Relaxed structures from a DFT study of a free-standing (100) film of 12 cation layers cut from monoclinic (P21/c) Hf0.5Zr0.5O2; Hf and Zr in alternate planes, bare

They can include metastable forms, forms that only their symmetry keeps from distorting, and reference structures, such as a clean host or a free molecule. Many lattices were held, and may come from another functional. Learned potentials proposed many of the starting structures, and made any amorphous part.

A film (12 Hf, 48 O and 12 Zr atoms), relaxed in r2SCAN+rVV10:
72
Lattice="5.2088 0 0 0 5.2685 0 0 0 43.4" pbc="T T F"
O 0.909 1.298 6.995
O 1.639 3.924 6.983
Zr 2.236 0.259 7.967
Hf 0.356 2.893 8.063
O 3.856 1.574 8.777
O 3.985 4.181 8.773
O 1.352 1.714 9.456
O 1.284 4.331 9.451
Zr 4.958 0.342 10.219
Hf 2.869 2.98 10.218
O 3.425 4.757 11.232
O 4.384 2.134 11.251
O 0.805 0.289 12.008
O 1.791 2.916 11.985
Hf 0.238 2.079 13.016
Zr 2.386 4.714 13.014
O 3.873 0.75 13.874
O 3.97 3.363 13.869
O 1.36 0.866 14.41
O 1.275 3.478 14.406
Hf 2.836 2.148 15.261
Zr 5.001 4.78 15.265
O 4.387 1.314 16.297
O 3.417 3.941 16.271
O 1.783 2.089 17.021
O 0.812 4.729 17.048
Hf 0.23 1.255 18.057
Zr 2.401 3.89 18.054
O 3.969 2.539 18.912
O 3.879 5.195 18.918
O 1.365 0.04 19.448
O 1.275 2.652 19.444
Hf 2.835 1.323 20.303
Zr 5.008 3.957 20.308
O 4.39 0.492 21.339
O 3.418 3.119 21.312
O 1.786 1.266 22.063
O 0.813 3.907 22.091
Hf 0.231 0.434 23.099
Zr 2.404 3.069 23.095
O 3.971 1.719 23.954
O 3.881 4.374 23.959
O 1.277 1.832 24.485
O 1.367 4.487 24.49
Hf 2.836 0.503 25.346
Zr 5.008 3.136 25.349
O 3.419 2.298 26.355
O 4.392 4.94 26.381
O 1.786 0.447 27.105
O 0.814 3.087 27.132
Zr 2.4 2.248 28.138
Hf 0.234 4.882 28.141
O 3.968 0.896 28.992
O 3.883 3.552 28.997
O 1.272 1.012 29.529
O 1.371 3.668 29.533
Zr 4.995 2.316 30.388
Hf 2.846 4.953 30.385
O 3.413 1.477 31.393
O 4.401 4.119 31.416
O 0.824 2.278 32.172
O 1.785 4.902 32.151
Zr 2.359 1.427 33.183
Hf 0.269 4.058 33.183
O 3.962 0.056 33.946
O 3.894 2.708 33.95
O 1.257 0.196 34.624
O 1.386 2.859 34.628
Hf 2.966 4.146 35.338
Zr 4.846 1.511 35.434
O 3.516 0.475 36.405
O 4.252 3.117 36.417

A film (12 Hf, 48 O and 12 Zr atoms), relaxed in r2SCAN+rVV10:
72
Lattice="5.2088 0 0 0 5.2685 0 0 0 43.5" pbc="T T F"
O 0.897 1.282 7.02
O 1.627 3.908 7.008
Zr 2.223 0.244 7.992
Hf 0.345 2.877 8.089
O 3.845 1.558 8.803
O 3.974 4.164 8.799
O 1.341 1.698 9.481
O 1.273 4.314 9.477
Zr 4.947 0.326 10.244
Hf 2.858 2.964 10.244
O 4.372 2.118 11.278
O 3.415 4.741 11.258
O 0.794 0.275 12.034
O 1.779 2.902 12.011
Hf 0.226 2.066 13.043
Zr 2.374 4.702 13.04
O 3.86 0.738 13.9
O 3.959 3.351 13.896
O 1.347 0.854 14.436
O 1.262 3.466 14.432
Hf 2.823 2.136 15.288
Zr 4.987 4.77 15.292
O 4.374 1.303 16.324
O 3.403 3.93 16.298
O 1.77 2.078 17.048
O 0.797 4.719 17.075
Hf 0.216 1.245 18.084
Zr 2.386 3.88 18.081
O 3.955 2.53 18.939
O 3.864 5.186 18.944
O 1.35 0.03 19.476
O 1.26 2.643 19.471
Hf 2.82 1.315 20.331
Zr 4.992 3.949 20.335
O 3.403 3.11 21.34
O 4.376 0.484 21.366
O 1.771 1.258 22.091
O 0.798 3.899 22.118
Hf 0.216 0.426 23.127
Zr 2.388 3.061 23.123
O 3.955 1.711 23.982
O 3.866 4.366 23.987
O 1.261 1.824 24.513
O 1.351 4.479 24.518
Hf 2.821 0.496 25.373
Zr 4.992 3.129 25.377
O 3.404 2.291 26.383
O 4.376 4.932 26.409
O 1.77 0.439 27.133
O 0.799 3.08 27.16
Zr 2.384 2.241 28.166
Hf 0.22 4.874 28.17
O 3.953 0.889 29.021
O 3.869 3.545 29.026
O 1.258 1.005 29.558
O 1.357 3.661 29.561
Zr 4.98 2.31 30.418
Hf 2.834 4.946 30.413
O 3.401 1.468 31.426
O 4.388 4.112 31.447
O 0.817 2.272 32.196
O 1.768 4.896 32.177
Zr 2.348 1.401 33.216
Hf 0.255 4.035 33.216
O 3.964 0.103 33.974
O 3.869 2.756 33.968
O 1.349 0.111 34.681
O 1.276 2.775 34.678
Hf 2.951 4.023 35.372
Zr 4.834 1.387 35.473
O 3.62 2.536 36.482
O 4.12 5.162 36.492

A film (12 Hf, 48 O and 12 Zr atoms), relaxed in r2SCAN+rVV10:
72
Lattice="5.2088 0 0 0 5.2685 0 0 0 43.5" pbc="T T F"
O 1.535 1.885 6.991
O 0.997 4.51 7.005
Zr 2.231 0.378 8.005
Hf 0.347 3.008 8.11
O 3.957 1.649 8.799
O 3.879 4.254 8.804
O 1.36 1.65 9.505
O 1.268 4.266 9.513
Zr 4.953 0.353 10.264
Hf 2.861 2.988 10.264
O 4.373 2.122 11.304
O 3.426 4.745 11.288
O 1.783 2.906 12.032
O 0.8 0.28 12.054
Hf 0.232 2.068 13.067
Zr 2.377 4.703 13.064
O 3.865 0.739 13.923
O 3.962 3.351 13.919
O 1.351 0.854 14.459
O 1.266 3.466 14.455
Hf 2.827 2.136 15.311
Zr 4.991 4.77 15.314
O 4.378 1.303 16.347
O 3.406 3.93 16.321
O 1.774 2.077 17.07
O 0.801 4.718 17.097
Hf 0.22 1.245 18.106
Zr 2.39 3.879 18.103
O 3.958 2.529 18.961
O 3.868 5.185 18.966
O 1.353 0.028 19.498
O 1.264 2.641 19.493
Hf 2.823 1.313 20.353
Zr 4.995 3.946 20.357
O 4.38 0.482 21.387
O 3.405 3.109 21.361
O 1.775 1.254 22.113
O 0.8 3.895 22.14
Hf 0.218 0.423 23.148
Zr 2.39 3.057 23.144
O 3.957 1.708 24.003
O 3.868 4.363 24.008
O 1.263 1.82 24.535
O 1.354 4.476 24.54
Hf 2.823 0.492 25.395
Zr 4.994 3.126 25.398
O 3.405 2.288 26.404
O 4.379 4.93 26.429
O 1.773 0.435 27.154
O 0.8 3.076 27.181
Zr 2.386 2.238 28.187
Hf 0.222 4.872 28.19
O 3.955 0.887 29.041
O 3.87 3.543 29.046
O 1.259 1.001 29.578
O 1.358 3.658 29.581
Zr 4.982 2.307 30.437
Hf 2.836 4.943 30.433
O 3.403 1.465 31.445
O 4.389 4.109 31.467
O 0.819 2.268 32.215
O 1.769 4.892 32.197
Zr 2.349 1.396 33.235
Hf 0.256 4.03 33.235
O 3.965 0.099 33.993
O 3.872 2.751 33.987
O 1.352 0.104 34.701
O 1.277 2.768 34.696
Hf 2.952 4.015 35.39
Zr 4.836 1.379 35.494
O 3.611 2.521 36.498
O 4.132 5.145 36.509
